Relaxed surfaces of VO2 (P42nm)

Miller indices refer to the conventional cell with roughly a = 4.5 Å, c = 2.8 Å. A slab's termination, or an adsorbate's site, needn't be the most stable one. Unless it was free, the lattice is the bulk crystal's, which may come from another functional.

A (110) slab (16 O and 8 V atoms, net moment 8 μB), relaxed in r2SCAN:
24
Lattice="2.8448 0 0 0 6.414 0 0 0 26.7558" pbc="T T F"
O 0.613 6.408 7.234
V 1.947 6.408 8.293
O 2.032 1.987 8.427
O 2.032 4.416 8.427
V 0.61 3.201 8.843
O 0.626 6.408 9.747
O 0.612 3.201 10.56
V 0.617 6.408 11.547
O 2.043 1.275 11.764
O 2.043 5.128 11.764
V 2.032 3.201 12.004
O 0.619 3.201 13.188
O 0.623 6.408 13.664
V 2.045 6.408 14.848
O 2.045 1.921 15.088
O 2.045 4.482 15.088
V 0.618 3.201 15.307
O 0.628 6.408 16.293
O 0.614 3.201 17.105
V 0.631 6.408 18.01
O 2.054 1.209 18.426
O 2.054 5.194 18.426
V 2.142 3.201 18.561
O 0.628 3.201 19.62
